Relaxed structures: Zr2GaN

One point defect at a time was put into Zr2GaN: Ga vacancy; Ga interstitial. The perfect cell has 32 atoms. Its lattice was held, and the atoms relaxed.

A neutral Ga vacancy in Zr2GaN (P63/mmc), 32-atom cell, relaxed in r2SCAN:
{"group": "P-6m2", "cell": {"a": 6.527, "c": 13.973}, "sites": [["Ga", "1f", "2/3", "1/3", 0.5], ["Ga", "3j", 0.507, 0.0141, 0], ["Ga", "3k", 0.1628, 0.3256, 0.5], ["N", "2h", "1/3", "2/3", 0.2437], ["N", "6n", 0.3347, 0.1674, 0.2478], ["Zr", "2g", 0, 0, 0.337], ["Zr", "2i", "2/3", "1/3", 0.1594], ["Zr", "6n", 0.0013, 0.5006, 0.3389], ["Zr", "6n", 0.1649, 0.3298, 0.1561]]}

A neutral Ga vacancy in Zr2GaN (P63/mmc), 32-atom cell, relaxed in PBEsol:
{"group": "P-6m2", "cell": {"a": 6.472, "c": 13.9}, "sites": [["Ga", "1f", "2/3", "1/3", 0.5], ["Ga", "3j", 0.5065, 0.0131, 0], ["Ga", "3k", 0.1629, 0.3259, 0.5], ["N", "2h", "1/3", "2/3", 0.2443], ["N", "6n", 0.3344, 0.1672, 0.2476], ["Zr", "2g", 0, 0, 0.3365], ["Zr", "2i", "2/3", "1/3", 0.1593], ["Zr", "6n", 0.0011, 0.5005, 0.3381], ["Zr", "6n", 0.1655, 0.3311, 0.1566]]}

A neutral Ga vacancy in Zr2GaN (P63/mmc), 32-atom cell, relaxed in r2SCAN+SOC:
{"group": "P-6m2", "cell": {"a": 6.527, "c": 13.973}, "sites": [["Ga", "1f", "2/3", "1/3", 0.5], ["Ga", "3j", 0.5072, 0.0144, 0], ["Ga", "3k", 0.1627, 0.3254, 0.5], ["N", "2h", "1/3", "2/3", 0.2437], ["N", "6n", 0.3347, 0.1673, 0.2478], ["Zr", "2g", 0, 0, 0.337], ["Zr", "2i", "2/3", "1/3", 0.1594], ["Zr", "6n", 0.0013, 0.5006, 0.3389], ["Zr", "6n", 0.1649, 0.3299, 0.1561]]}

A neutral Ga interstitial in Zr2GaN (P63/mmc), 32-atom cell, relaxed in r2SCAN:
{"group": "P-6", "cell": {"a": 6.527, "c": 13.973}, "sites": [["Ga", "1a", 0, 0, 0], ["Ga", "1d", "1/3", "2/3", 0.5], ["Ga", "1f", "2/3", "1/3", 0.5], ["Ga", "3j", 0.0056, 0.5004, 0], ["Ga", "3k", 0.0106, 0.2403, 0.5], ["N", "2h", "1/3", "2/3", 0.2448], ["N", "6l", 0.3401, 0.1675, 0.2458], ["Zr", "2g", 0, 0, 0.3297], ["Zr", "2i", "2/3", "1/3", 0.1567], ["Zr", "6l", 0.001, 0.5049, 0.3413], ["Zr", "6l", 0.1664, 0.8322, 0.1569]]}

A neutral Ga interstitial in Zr2GaN (P63/mmc), 32-atom cell, relaxed in PBEsol:
{"group": "P-6", "cell": {"a": 6.472, "c": 13.9}, "sites": [["Ga", "1a", 0, 0, 0], ["Ga", "1d", "1/3", "2/3", 0.5], ["Ga", "1f", "2/3", "1/3", 0.5], ["Ga", "3j", 0.0025, 0.4986, 0], ["Ga", "3k", 0.0108, 0.2413, 0.5], ["N", "2h", "1/3", "2/3", 0.2456], ["N", "6l", 0.3385, 0.1665, 0.2461], ["Zr", "2g", 0, 0, 0.3303], ["Zr", "2i", "2/3", "1/3", 0.1575], ["Zr", "6l", 0.0007, 0.505, 0.3404], ["Zr", "6l", 0.1663, 0.832, 0.1573]]}

A neutral Ga interstitial in Zr2GaN (P63/mmc), 32-atom cell, relaxed in r2SCAN+SOC:
{"group": "P-6", "cell": {"a": 6.527, "c": 13.973}, "sites": [["Ga", "1a", 0, 0, 0], ["Ga", "1d", "1/3", "2/3", 0.5], ["Ga", "1f", "2/3", "1/3", 0.5], ["Ga", "3j", 0.0057, 0.5004, 0], ["Ga", "3k", 0.0107, 0.2402, 0.5], ["N", "2h", "1/3", "2/3", 0.2448], ["N", "6l", 0.3402, 0.1675, 0.2459], ["Zr", "2g", 0, 0, 0.3297], ["Zr", "2i", "2/3", "1/3", 0.1567], ["Zr", "6l", 0.001, 0.5049, 0.3414], ["Zr", "6l", 0.1664, 0.8322, 0.1569]]}
